Relaxed point defects in Na2MgCu2Si2Se6 (C2)

Each is one defect in a periodic cell, named by the atoms that it adds and removes. Nearby atoms may have rearranged, and its site needn't be the most stable one. Unless it was free, the lattice is the bulk crystal's, which may come from another functional.

One interstitial Cu atom (Cu9Mg4Na8Se24Si8, charge -2, atomic moments summing to 0.5 μB), loosely relaxed in r2SCAN+rVV10:
53
Lattice="-5.4974 -5.7326 7.662 -5.4974 5.7326 7.662 -7.7122 -5.7326 -7.6631" pbc="T T T"
Na -8.9 -3.907 -3.925
Se -7.787 -5.898 -1.825
Se -11.115 -7.566 -1.745
Se -10.942 -3.739 -1.72
Se -7.884 -1.908 -1.601
Cu -6.661 -3.882 -1.311
Si -9.947 -5.691 -1.098
Mg -3.315 -1.948 -0.083
Si -0.212 -0.09 -0.047
Mg -9.981 -2.09 0.328
Cu -10.701 -8.391 0.539
Si -9.921 -5.74 1.208
Si -6.615 -0.023 1.312
Cu -13.212 -3.87 1.376
Cu -6.58 -3.764 1.353
Se -2.109 -0.128 1.453
Se -12.223 -1.794 1.715
Se -12.293 -9.688 1.751
Se -8.785 -7.624 1.786
Se -12.106 -5.883 1.881
Se -5.33 -1.829 1.854
Se -8.885 -3.82 1.954
Se -8.593 -0.16 2.413
Na -11.151 -3.644 3.742
Na -14.393 -1.968 3.691
Na -11.157 -7.893 3.785
Na -4.72 -3.79 3.903
Na -7.666 2.115 4.011
Na -7.615 -2.2 4.099
Se -16.093 -5.663 4.631
Se -10.045 -5.927 5.849
Se -13.034 -3.763 5.932
Se -10.048 -1.858 5.861
Se -6.618 -0.159 5.925
Se -9.848 1.922 5.89
Se -6.649 3.978 6.059
Se -6.563 -3.948 6.152
Cu -15.368 -3.955 6.259
Cu -8.91 -3.888 6.306
Cu -5.583 1.918 6.407
Si -8.828 -0.046 6.528
Si -12.186 -5.783 6.645
Si -16.708 -5.786 6.791
Mg -5.679 -2.067 7.73
Mg -12.12 -1.955 7.679
Cu -15.638 -5.018 8.596
Si -8.851 -0.022 8.819
Cu -8.812 -3.88 8.936
Se -7.857 1.967 9.338
Se -11.075 -0.143 9.408
Se -11.104 -3.751 9.49
Se -7.678 -1.875 9.461
Na -10.138 -1.961 11.609

One interstitial Cu atom (Cu9Mg4Na8Se24Si8, charge -4, atomic moments summing to 0.5 μB), loosely relaxed in r2SCAN+rVV10:
53
Lattice="-5.4974 -5.7326 7.662 -5.4974 5.7326 7.662 -7.7122 -5.7326 -7.6631" pbc="T T T"
Na -8.924 -3.935 -3.958
Se -7.796 -5.905 -1.815
Se -11.101 -7.628 -1.715
Se -10.949 -3.724 -1.706
Se -7.85 -1.916 -1.64
Cu -6.652 -3.896 -1.319
Si -9.986 -5.714 -1.133
Mg -3.256 -1.868 -0.078
Si -0.109 -0.036 -0.034
Mg -10.147 -2.128 0.341
Cu -10.602 -8.504 0.513
Si -9.973 -5.76 1.175
Cu -6.62 -3.782 1.338
Si -6.671 -0.025 1.341
Cu -13.192 -3.804 1.365
Se -2.232 -0.136 1.62
Se -12.275 -9.62 1.829
Se -8.788 -7.585 1.809
Se -12.153 -5.861 1.863
Se -8.925 -3.826 1.909
Se -12.227 -1.761 1.888
Se -5.385 -1.848 1.85
Se -8.631 -0.153 2.462
Na -11.135 -3.669 3.747
Na -14.458 -2.02 3.711
Na -11.187 -7.847 3.802
Na -4.676 -3.786 3.928
Na -7.657 2.122 4.032
Na -7.615 -2.196 4.087
Se -15.915 -5.586 4.468
Se -10.041 -5.899 5.901
Se -12.985 -3.747 5.922
Se -10.051 -1.841 5.873
Se -6.602 -0.168 5.944
Se -9.836 1.941 5.899
Se -6.648 3.991 5.992
Se -6.553 -3.916 6.087
Cu -15.322 -4.03 6.229
Cu -8.884 -3.86 6.347
Cu -5.614 1.934 6.406
Si -8.815 -0.032 6.529
Si -16.618 -5.913 6.653
Si -12.207 -5.782 6.666
Mg -12.146 -1.942 7.687
Mg -5.632 -2.134 7.762
Cu -15.54 -5.097 8.461
Si -8.847 -0.008 8.815
Cu -8.905 -3.915 8.992
Se -7.858 1.999 9.274
Se -7.724 -1.91 9.392
Se -11.073 -0.14 9.409
Se -11.186 -3.728 9.517
Na -10.049 -1.881 11.664

One interstitial Si atom (Cu8Mg4Na8Se24Si9, charge +2), loosely relaxed in r2SCAN+rVV10:
53
Lattice="-5.4974 -5.7326 7.662 -5.4974 5.7326 7.662 -7.7122 -5.7326 -7.6631" pbc="T T T"
Si -7.757 -5.809 -6.503
Na -8.947 -3.782 -3.758
Se -11.177 -7.583 -1.786
Se -11.027 -3.766 -1.755
Se -7.839 -5.899 -1.742
Se -7.884 -1.901 -1.685
Cu -6.668 -3.889 -1.245
Si -10.045 -5.706 -1.099
Mg -10.028 -2.01 0.01
Mg -3.38 -1.947 0.069
Si -10.062 -5.684 1.203
Si -6.672 0.009 1.211
Cu -13.282 -3.824 1.393
Cu -6.612 -3.819 1.379
Se -8.947 -3.784 1.817
Se -12.04 -1.864 1.838
Se -12.218 -9.536 1.879
Se -8.873 -7.595 1.946
Se -12.208 -5.865 1.919
Se -5.496 -1.807 1.901
Se -2.201 -0.124 1.896
Se -8.86 -0.052 2.043
Na -10.987 -3.816 3.849
Na -14.378 -2.018 3.831
Na -4.505 -3.846 3.861
Na -7.676 -2.082 3.924
Na -11.16 -7.744 3.977
Na -7.692 1.933 3.964
Se -16.66 -6.006 5.711
Se -13.097 -3.824 5.787
Se -9.999 -1.813 5.787
Se -9.995 -5.892 5.922
Se -6.641 -0.125 5.882
Se -6.825 3.918 5.911
Se -6.562 -3.762 5.989
Se -9.859 1.955 5.95
Cu -15.524 -4.083 6.271
Cu -8.907 -3.842 6.351
Cu -5.634 1.946 6.378
Si -12.18 -5.791 6.58
Si -8.824 -0.002 6.552
Cu -14.372 -2.233 7.201
Mg -11.77 -1.956 7.671
Mg -5.6 -1.892 7.714
Si -15.508 -3.952 8.547
Si -8.842 -0.019 8.848
Cu -8.801 -3.839 9.021
Se -11.131 -3.78 9.467
Se -7.648 -1.847 9.522
Se -11.047 -0.145 9.504
Se -7.891 1.967 9.487
Na -10.032 -2.078 11.473
Si -11.077 -0.024 14.189

One interstitial Si atom (Cu8Mg4Na8Se24Si9, charge +4), relaxed in r2SCAN+rVV10:
53
Lattice="-5.4974 -5.7326 7.662 -5.4974 5.7326 7.662 -7.7122 -5.7326 -7.6631" pbc="T T T"
Si -7.854 -5.707 -6.597
Na -8.875 -3.705 -3.78
Se -7.803 -1.656 -1.869
Se -7.707 -5.748 -1.804
Se -10.96 -3.721 -1.713
Se -11.044 -7.569 -1.561
Cu -6.672 -3.685 -1.331
Si -9.851 -5.598 -1.093
Mg -9.604 -2.189 0.027
Mg -3.331 -1.866 -0.005
Si -10.23 -8.901 0.209
Cu -10.642 0.271 0.664
Si -6.542 0.078 1.144
Si -9.956 -5.619 1.183
Cu -13.128 -3.704 1.273
Cu -6.468 -3.719 1.305
Se -12.157 -9.359 1.61
Se -8.878 -7.677 1.627
Se -11.98 -1.66 1.769
Se -5.351 -1.735 1.838
Se -12.105 -5.745 1.885
Se -8.77 -3.827 1.898
Se -8.686 -0.137 1.938
Se -2.215 -0.006 1.929
Na -10.916 -3.704 3.815
Na -4.34 -3.739 3.843
Na -14.252 -1.934 3.846
Na -7.756 1.963 3.812
Na -11.003 -7.678 3.874
Na -7.624 -1.967 3.865
Se -9.844 -5.774 5.813
Se -9.984 -1.733 5.825
Se -6.63 0.001 5.799
Se -6.787 3.967 5.765
Se -16.673 -6.008 5.861
Se -12.936 -3.604 5.898
Se -6.484 -3.611 5.873
Se -9.842 2.062 5.914
Cu -14.903 -4.648 6.306
Cu -8.804 -3.717 6.296
Cu -5.588 2.034 6.34
Si -5.688 -5.65 6.444
Si -11.988 -5.641 6.514
Si -8.816 0.1 6.518
Mg -11.897 -1.766 7.677
Mg -5.721 -1.677 7.655
Si -8.756 0.098 8.824
Cu -8.791 -3.713 8.991
Se -11.111 -3.659 9.421
Se -7.737 2.089 9.421
Se -7.588 -1.748 9.517
Se -10.939 -0.03 9.544
Na -9.971 -2.065 11.443

One interstitial Si atom (Cu8Mg4Na8Se24Si9, charge -2), relaxed in r2SCAN+rVV10:
53
Lattice="-5.4974 -5.7326 7.662 -5.4974 5.7326 7.662 -7.7122 -5.7326 -7.6631" pbc="T T T"
Si -7.816 -5.73 -6.364
Na -8.954 -3.555 -3.72
Se -11.154 -7.479 -1.819
Se -7.775 -5.838 -1.82
Se -10.924 -3.63 -1.581
Se -7.735 -1.855 -1.603
Cu -6.586 -3.869 -1.307
Si -9.963 -5.673 -1.132
Mg -13.157 -7.702 0.036
Mg -3.316 -1.859 -0.034
Mg -9.893 -1.956 0.346
Si -9.93 -5.823 1.163
Cu -6.606 -3.769 1.34
Si -6.645 0.043 1.299
Cu -13.158 -3.821 1.357
Se -8.908 -7.782 1.675
Se -5.403 -1.808 1.84
Se -12.114 -5.877 1.882
Se -8.903 -3.887 1.93
Se -2.29 -0.157 1.944
Se -12.337 -9.509 1.997
Se -12.124 -1.82 2.065
Se -8.744 -0.079 2.137
Na -4.493 -3.72 3.849
Na -14.437 -2.175 3.839
Na -11.032 -7.739 3.893
Na -11.024 -3.821 3.876
Na -7.66 -2.033 3.924
Na -7.683 2.08 3.882
Se -15.668 -5.516 4.398
Se -10.029 -1.772 5.818
Se -6.592 -0.093 5.843
Se -9.936 -5.813 5.935
Se -9.782 2.008 5.87
Se -6.69 3.998 5.905
Se -12.96 -3.676 5.955
Se -6.513 -3.747 5.993
Cu -15.353 -3.723 6.119
Cu -8.85 -3.745 6.365
Cu -5.561 1.971 6.356
Si -8.791 0.022 6.474
Si -16.329 -5.723 6.633
Si -12.118 -5.69 6.656
Mg -12.141 -1.894 7.722
Cu -15.772 -4.196 8.431
Si -8.812 0.012 8.759
Cu -8.809 -3.855 9.023
Se -7.803 2.026 9.208
Se -7.625 -1.865 9.301
Se -11.019 -0.106 9.42
Se -11.101 -3.708 9.532
Na -9.892 -1.8 11.645
Si -10.907 0.043 14.328

One interstitial Si atom (Cu8Mg4Na8Se24Si9, charge -4), relaxed in r2SCAN+rVV10:
53
Lattice="-5.4974 -5.7326 7.662 -5.4974 5.7326 7.662 -7.7122 -5.7326 -7.6631" pbc="T T T"
Si -7.676 -5.748 -6.665
Na -8.948 -3.711 -3.767
Se -7.88 -5.853 -1.85
Se -11.216 -7.465 -1.802
Se -11.001 -3.579 -1.601
Se -7.806 -1.85 -1.634
Si -10.052 -5.642 -1.154
Cu -6.749 -3.906 -1.234
Mg -3.283 -1.909 -0.118
Mg -13.182 -7.789 0.093
Mg -9.982 -1.867 0.267
Si -9.928 -5.769 1.142
Cu -13.181 -3.839 1.274
Cu -6.562 -3.782 1.334
Si -6.638 0.01 1.309
Se -8.805 -7.644 1.75
Se -8.894 -3.814 1.837
Se -2.183 -0.151 1.793
Se -12.09 -5.862 1.904
Se -5.359 -1.818 1.859
Se -12.28 -9.544 1.991
Se -12.132 -1.846 1.998
Se -8.717 -0.158 2.197
Na -10.965 -3.803 3.822
Na -14.461 -2.194 3.784
Na -11.022 -7.776 3.918
Na -7.814 1.895 3.856
Na -4.516 -3.825 3.966
Na -7.579 -2.094 3.986
Se -15.509 -5.357 4.509
Se -7.087 3.753 5.642
Se -10.006 -5.832 5.942
Se -12.831 -3.606 5.928
Se -10.036 -1.793 5.859
Se -6.61 -0.125 5.911
Se -9.962 1.909 5.959
Se -6.547 -3.73 6.071
Cu -8.867 -3.805 6.345
Cu -15.172 -3.514 6.254
Cu -5.653 2.02 6.259
Si -8.81 -0.001 6.522
Si -12.18 -5.688 6.658
Si -16.231 -5.406 6.795
Mg -12.097 -1.886 7.757
Cu -15.481 -4.022 8.596
Si -8.816 0.004 8.807
Cu -8.809 -3.877 9.004
Se -7.821 2.026 9.209
Se -7.648 -1.865 9.404
Se -11.013 -0.122 9.499
Se -11.107 -3.741 9.567
Na -9.892 -1.656 11.778
Si -10.728 -0.037 14.054

One interstitial Si atom (Cu8Mg4Na8Se24Si9, charge +3, atomic moments summing to 0.7 μB), loosely relaxed in r2SCAN+rVV10:
53
Lattice="-5.4974 -5.7326 7.662 -5.4974 5.7326 7.662 -7.7122 -5.7326 -7.6631" pbc="T T T"
Si -7.763 -5.838 -6.507
Na -8.958 -3.781 -3.76
Se -11.046 -3.764 -1.753
Se -11.154 -7.606 -1.738
Se -7.844 -5.901 -1.72
Se -7.893 -1.921 -1.677
Cu -6.658 -3.895 -1.237
Si -10.052 -5.687 -1.095
Mg -10.027 -2.041 0.033
Mg -3.382 -1.947 0.058
Si -10.105 -5.668 1.206
Si -6.654 0.016 1.191
Cu -13.296 -3.827 1.401
Cu -6.613 -3.826 1.373
Se -12.175 -9.536 1.812
Se -8.941 -3.812 1.842
Se -12.043 -1.878 1.848
Se -8.906 -7.632 1.914
Se -12.236 -5.87 1.931
Se -5.52 -1.812 1.908
Se -2.199 -0.115 1.906
Se -8.899 -0.013 1.942
Na -14.358 -2.009 3.821
Na -10.991 -3.826 3.857
Na -4.518 -3.848 3.861
Na -7.674 -2.08 3.922
Na -11.189 -7.75 3.986
Na -7.685 1.919 3.96
Se -16.638 -5.998 5.794
Se -13.108 -3.844 5.799
Se -9.99 -1.807 5.761
Se -9.99 -5.894 5.901
Se -6.635 -0.118 5.874
Se -9.854 1.955 5.939
Se -6.824 3.92 5.887
Se -6.561 -3.761 5.989
Cu -15.503 -4.07 6.29
Cu -8.907 -3.841 6.339
Cu -5.65 1.956 6.396
Si -8.82 0.001 6.546
Si -12.168 -5.82 6.568
Cu -14.307 -2.207 7.172
Mg -11.689 -1.974 7.679
Mg -5.642 -1.87 7.702
Si -15.492 -3.88 8.589
Si -8.841 -0.015 8.846
Cu -8.8 -3.836 9.013
Se -11.127 -3.786 9.483
Se -7.651 -1.848 9.526
Se -11.046 -0.146 9.507
Se -7.903 1.976 9.487
Na -10.025 -2.051 11.484
Si -11.093 -0.024 14.192

One interstitial Si atom (Cu8Mg4Na8Se24Si9, charge +1, atomic moments summing to 0.5 μB), loosely relaxed in r2SCAN+rVV10:
53
Lattice="-5.4974 -5.7326 7.662 -5.4974 5.7326 7.662 -7.7122 -5.7326 -7.6631" pbc="T T T"
Si -7.869 -5.867 -6.552
Na -8.969 -3.818 -3.751
Se -7.795 -5.854 -1.797
Se -11.019 -3.805 -1.752
Se -7.892 -1.828 -1.775
Se -11.123 -7.611 -1.72
Cu -6.701 -3.816 -1.309
Si -9.971 -5.731 -1.077
Mg -10.043 -1.939 -0.073
Mg -3.404 -1.957 0.011
Si -9.921 -5.64 1.221
Si -6.674 -0.003 1.192
Cu -13.208 -3.9 1.361
Cu -6.653 -3.816 1.371
Se -8.993 -3.624 1.742
Se -12.073 -1.875 1.778
Se -2.311 -0.193 1.837
Se -12.39 -9.649 1.898
Se -12.099 -5.919 1.893
Se -5.482 -1.819 1.856
Se -8.465 -7.169 2.071
Se -8.819 -0.218 2.066
Na -10.988 -7.788 3.85
Na -14.359 -2.021 3.849
Na -7.798 1.93 3.847
Na -11.052 -3.789 3.855
Na -4.415 -3.785 3.85
Na -7.683 -2.13 3.923
Se -16.691 -5.998 5.669
Se -10.018 -1.831 5.844
Se -6.643 -0.141 5.836
Se -6.85 3.886 5.825
Se -10.026 -5.864 5.883
Se -13.179 -3.737 5.908
Se -9.87 1.942 5.935
Se -6.551 -3.77 5.951
Cu -8.888 -3.849 6.348
Cu -5.636 1.932 6.333
Cu -15.617 -4.144 6.538
Si -8.816 -0.014 6.536
Si -12.21 -5.732 6.558
Cu -14.54 -2.423 7.669
Mg -5.559 -1.903 7.691
Mg -11.899 -1.829 7.693
Si -8.768 0 8.831
Si -15.621 -4.093 8.851
Cu -8.816 -3.836 9.021
Se -11.157 -3.764 9.436
Se -7.808 1.984 9.434
Se -7.613 -1.861 9.496
Se -10.953 -0.084 9.505
Na -10.035 -2.105 11.452
Si -11.114 -0.059 14.139

One interstitial Si atom (Cu8Mg4Na8Se24Si9, charge -1, atomic moments summing to 0.5 μB), loosely relaxed in r2SCAN+rVV10:
53
Lattice="-5.4974 -5.7326 7.662 -5.4974 5.7326 7.662 -7.7122 -5.7326 -7.6631" pbc="T T T"
Si -7.844 -5.73 -6.371
Na -8.909 -3.609 -3.738
Se -11.162 -7.434 -1.869
Se -7.761 -5.823 -1.818
Se -10.911 -3.623 -1.604
Se -7.777 -1.845 -1.587
Cu -6.59 -3.845 -1.3
Si -9.944 -5.656 -1.13
Mg -13.182 -7.671 0.022
Mg -3.33 -1.872 -0.004
Mg -9.827 -1.958 0.349
Si -9.939 -5.835 1.16
Cu -6.603 -3.773 1.345
Si -6.629 0.04 1.285
Cu -13.172 -3.83 1.37
Se -8.91 -7.807 1.641
Se -5.405 -1.809 1.84
Se -12.298 -9.514 1.914
Se -12.121 -5.888 1.874
Se -8.897 -3.914 1.935
Se -12.097 -1.818 1.975
Se -2.3 -0.148 1.974
Se -8.729 -0.114 2.142
Na -4.523 -3.715 3.82
Na -14.368 -2.083 3.843
Na -11.026 -7.75 3.887
Na -11.017 -3.814 3.866
Na -7.661 -2.048 3.93
Na -7.701 2.069 3.87
Se -15.723 -5.543 4.467
Se -10.025 -1.775 5.832
Se -9.944 -5.823 5.929
Se -12.963 -3.669 5.938
Se -6.6 -0.09 5.854
Se -9.784 2.008 5.889
Se -6.705 3.965 5.902
Se -6.519 -3.751 5.985
Cu -15.339 -3.645 6.124
Cu -8.86 -3.759 6.37
Cu -5.543 1.959 6.361
Si -8.795 0.021 6.492
Si -12.124 -5.689 6.644
Si -16.392 -5.622 6.628
Mg -12.118 -1.889 7.717
Cu -15.651 -4.271 8.491
Si -8.812 0.015 8.778
Cu -8.801 -3.836 9.041
Se -7.81 2.024 9.28
Se -7.617 -1.848 9.356
Se -11.018 -0.106 9.434
Se -11.102 -3.712 9.52
Na -9.944 -1.853 11.603
Si -10.994 0.024 14.329

One interstitial Se atom (Cu8Mg4Na8Se25Si8, charge +2), loosely relaxed in r2SCAN+rVV10:
53
Lattice="-5.4974 -5.7326 7.662 -5.4974 5.7326 7.662 -7.7122 -5.7326 -7.6631" pbc="T T T"
Si -7.893 -5.981 -6.439
Se -6.481 -4.715 -5.064
Na -8.943 -3.723 -3.824
Se -11.142 -7.408 -1.93
Se -7.704 -5.816 -1.857
Se -7.85 -1.739 -1.847
Se -10.913 -3.697 -1.72
Cu -6.687 -3.737 -1.39
Si -9.87 -5.669 -1.163
Mg -3.384 -1.859 -0.047
Mg -9.859 -1.844 -0.014
Se -11.406 -8.972 0.849
Si -9.747 -5.647 1.141
Cu -13.321 -4.143 1.241
Si -6.55 0.014 1.182
Cu -6.543 -3.812 1.305
Se -8.869 -3.619 1.735
Se -12.172 -2.142 1.661
Se -11.945 -5.887 1.841
Se -5.389 -1.835 1.82
Se -2.326 -0.186 1.886
Se -8.725 -0.008 1.861
Se -8.412 -7.24 2.042
Na -10.901 -7.684 3.829
Na -4.454 -3.804 3.847
Na -7.674 -1.953 3.841
Na -7.68 2.008 3.839
Na -11.008 -3.718 3.888
Na -14.325 -2.076 3.892
Se -9.983 -5.758 5.81
Se -10.02 -1.746 5.813
Se -6.646 0.034 5.768
Se -16.599 -5.847 5.865
Se -6.55 -3.713 5.935
Se -9.846 2.049 5.894
Se -6.752 4.008 5.876
Se -13.252 -3.691 6.118
Cu -8.875 -3.741 6.327
Cu -5.529 2.051 6.342
Cu -15.641 -3.761 6.439
Si -8.833 0.08 6.484
Si -12.141 -5.694 6.553
Mg -5.646 -1.708 7.454
Mg -12.001 -1.837 7.71
Cu -14.519 -3.529 8.653
Si -8.751 0.026 8.777
Cu -8.692 -3.776 8.991
Se -11.015 -3.748 9.429
Se -7.492 -1.795 9.42
Se -7.838 2.026 9.41
Se -10.907 -0.088 9.505
Na -9.915 -1.998 11.493
Si -11.049 0.072 14.254

One interstitial Se atom (Cu8Mg4Na8Se25Si8, charge +4), loosely relaxed in r2SCAN+rVV10:
53
Lattice="-5.4974 -5.7326 7.662 -5.4974 5.7326 7.662 -7.7122 -5.7326 -7.6631" pbc="T T T"
Si -8.037 -5.958 -6.553
Na -9.174 -3.811 -3.659
Se -7.884 -5.84 -1.901
Se -11.228 -7.572 -1.746
Se -7.94 -1.908 -1.741
Se -11.126 -3.786 -1.623
Cu -6.722 -3.88 -1.337
Si -10.037 -5.75 -1.104
Mg -3.408 -1.97 -0.165
Mg -10.061 -1.927 0.024
Si -6.441 -0.046 1.085
Si -9.935 -5.704 1.189
Cu -13.254 -3.947 1.336
Cu -6.643 -3.767 1.327
Se -12.91 -9.553 1.8
Se -8.977 -3.704 1.77
Se -12.189 -1.876 1.849
Se -2.487 -0.232 1.824
Se -8.653 -0.085 1.848
Se -12.126 -5.934 1.881
Se -5.394 -1.865 1.887
Se -8.496 -7.329 2.017
Na -11.128 -3.832 3.834
Na -11.245 -7.835 3.871
Na -4.445 -3.852 3.908
Na -14.467 -2.095 3.893
Na -7.714 -2.079 3.859
Na -7.728 1.874 3.859
Se -10.023 -5.91 5.676
Se -10.07 -1.809 5.703
Se -6.832 3.936 5.719
Se -6.708 -0.11 5.812
Se -9.926 1.945 5.839
Se -16.663 -5.831 5.93
Se -13.297 -3.847 6.024
Se -6.671 -3.75 5.971
Cu -9.013 -3.855 6.268
Cu -5.755 1.963 6.381
Si -12.163 -5.851 6.466
Si -8.903 -0.009 6.462
Cu -15.644 -3.794 6.813
Mg -11.991 -1.636 7.462
Mg -5.684 -1.789 7.607
Cu -13.578 -3.594 8.419
Si -8.891 0.046 8.763
Cu -8.575 -3.773 8.869
Se -16.029 -3.8 9.156
Se -11.029 -3.723 9.252
Se -7.88 2.017 9.329
Se -11.089 -0.089 9.488
Se -7.688 -1.707 9.571
Na -10.011 -2.021 11.514
Si -11.162 -0.01 14.159

One interstitial Se atom (Cu8Mg4Na8Se25Si8, charge -2), relaxed in r2SCAN+rVV10:
53
Lattice="-5.4974 -5.7326 7.662 -5.4974 5.7326 7.662 -7.7122 -5.7326 -7.6631" pbc="T T T"
Si -7.731 -5.74 -6.404
Na -8.868 -3.79 -3.791
Se -11.171 -7.425 -2
Se -7.753 -5.848 -2.026
Se -7.778 -1.661 -1.968
Se -10.921 -3.713 -1.8
Si -9.895 -5.714 -1.154
Cu -6.93 -3.767 -1.129
Mg -9.917 -1.778 -0.118
Mg -3.353 -1.985 0.214
Se -8.545 -3.617 0.989
Si -9.664 -5.808 1.19
Cu -13.196 -3.838 1.27
Cu -6.212 -3.725 1.3
Si -6.716 0.012 1.354
Se -12.035 -5.856 1.604
Se -12.328 -9.453 1.848
Se -11.999 -1.869 1.803
Se -2.182 -0.195 1.962
Se -5.361 -1.69 2.089
Se -8.826 -0.283 2.151
Se -8.877 -5.853 3.365
Na -7.867 -2.628 3.65
Na -10.977 -3.975 3.729
Na -7.968 2.705 3.664
Na -11.09 -7.596 3.845
Na -4.4 -3.824 3.882
Na -14.318 -2.1 3.852
Se -12.994 -3.819 5.747
Se -6.711 -0.076 5.72
Se -10.024 -1.782 5.781
Se -16.51 -5.638 5.961
Se -6.504 -3.726 5.956
Se -6.662 3.914 6
Se -9.971 2.044 6.064
Cu -5.519 1.871 6.265
Se -9.888 -5.768 6.437
Cu -8.823 -3.677 6.507
Si -8.856 0.063 6.473
Cu -15.364 -3.499 6.618
Si -12.142 -5.7 6.699
Mg -12.075 -1.962 7.495
Mg -5.454 -1.806 7.535
Se -14.401 -2.356 8.625
Si -8.822 -0.077 8.771
Cu -15.634 -4.29 9.024
Cu -8.874 -3.93 9.1
Se -7.628 -1.921 9.366
Se -11.194 -3.705 9.538
Se -10.985 -0.172 9.514
Se -7.794 1.861 9.493
Na -9.864 -1.955 11.572
Si -11.005 0.05 14.291

One interstitial Se atom (Cu8Mg4Na8Se25Si8, charge -4), loosely relaxed in r2SCAN+rVV10:
53
Lattice="-5.4974 -5.7326 7.662 -5.4974 5.7326 7.662 -7.7122 -5.7326 -7.6631" pbc="T T T"
Si -7.671 -5.719 -6.613
Na -9.126 -3.237 -3.778
Se -11.126 -7.538 -1.892
Se -7.867 -5.787 -1.844
Se -7.829 -1.814 -1.592
Se -11.079 -3.637 -1.547
Cu -6.7 -3.845 -1.263
Si -10.04 -5.686 -1.13
Mg -3.332 -1.879 -0.152
Mg -13.131 -7.81 -0.02
Mg -9.933 -1.836 0.257
Si -9.95 -5.801 1.173
Cu -12.997 -3.785 1.314
Si -6.684 0.016 1.328
Cu -6.599 -3.812 1.375
Se -8.748 -7.63 1.791
Se -5.392 -1.82 1.801
Se -2.19 -0.166 1.75
Se -12.105 -5.895 1.93
Se -8.918 -3.833 1.85
Se -12.005 -1.765 2.035
Se -12.407 -9.494 2.12
Se -8.697 -0.213 2.313
Na -14.381 -1.955 3.687
Na -4.585 -3.835 3.79
Se -15.721 -5.745 3.854
Na -10.955 -3.756 3.894
Na -10.958 -7.757 3.976
Na -7.775 1.873 4.002
Na -7.564 -2.105 4.075
Cu -15.358 -3.96 5.399
Se -7.028 3.941 5.677
Se -13.011 -3.648 5.858
Se -9.982 -1.794 5.935
Se -6.63 -0.123 5.944
Se -10.031 -5.772 5.963
Se -6.396 -3.875 5.97
Se -9.907 1.884 5.982
Cu -8.741 -3.784 6.426
Cu -5.775 2.062 6.389
Si -12.211 -5.633 6.665
Si -8.788 -0.006 6.8
Se -16.027 -5.157 7.26
Mg -12.104 -1.846 7.656
Cu -8.952 -4.004 8.998
Se -7.65 -2.1 9.026
Se -7.628 2.169 9.042
Cu -15.536 -3.888 9.214
Si -8.61 0.031 9.18
Se -11.006 -0.123 9.432
Se -11.189 -3.718 9.55
Na -10.183 -1.853 11.67
Si -10.614 -0.221 14.064

One interstitial Se atom (Cu8Mg4Na8Se25Si8, charge +3, atomic moments summing to 0.8 μB), relaxed in r2SCAN+rVV10:
53
Lattice="-5.4974 -5.7326 7.662 -5.4974 5.7326 7.662 -7.7122 -5.7326 -7.6631" pbc="T T T"
Si -8.02 -5.928 -6.555
Na -9.163 -3.816 -3.674
Se -7.877 -5.844 -1.91
Se -11.241 -7.561 -1.779
Se -7.951 -1.867 -1.767
Se -11.102 -3.778 -1.636
Cu -6.747 -3.85 -1.359
Si -10.029 -5.752 -1.123
Mg -3.411 -1.975 -0.152
Mg -10.051 -1.917 0.015
Si -6.481 -0.084 1.107
Si -9.936 -5.685 1.165
Cu -13.253 -3.926 1.328
Cu -6.629 -3.812 1.32
Se -12.905 -9.516 1.796
Se -8.967 -3.698 1.764
Se -2.473 -0.219 1.806
Se -12.114 -5.911 1.87
Se -12.179 -1.856 1.851
Se -5.393 -1.902 1.865
Se -8.66 -0.13 1.869
Se -8.498 -7.333 1.988
Na -11.108 -3.813 3.832
Na -11.252 -7.799 3.893
Na -4.426 -3.866 3.897
Na -14.48 -2.079 3.876
Na -7.695 -2.081 3.863
Na -7.743 1.869 3.873
Se -10.025 -5.892 5.703
Se -10.069 -1.827 5.729
Se -6.832 3.918 5.737
Se -6.72 -0.117 5.812
Se -9.934 1.939 5.842
Se -16.648 -5.818 5.933
Se -6.64 -3.769 5.931
Se -13.293 -3.821 6.019
Cu -8.973 -3.857 6.269
Cu -5.724 1.943 6.349
Si -12.167 -5.826 6.486
Si -8.909 -0.012 6.466
Cu -15.673 -3.768 6.844
Mg -12.008 -1.67 7.463
Mg -5.684 -1.821 7.59
Cu -13.575 -3.645 8.43
Si -8.885 0.029 8.762
Cu -8.686 -3.769 8.892
Se -16.002 -3.685 9.199
Se -11.09 -3.763 9.329
Se -7.881 2.004 9.338
Se -11.085 -0.126 9.495
Se -7.696 -1.735 9.555
Na -9.993 -2.021 11.535
Si -11.151 -0.024 14.155
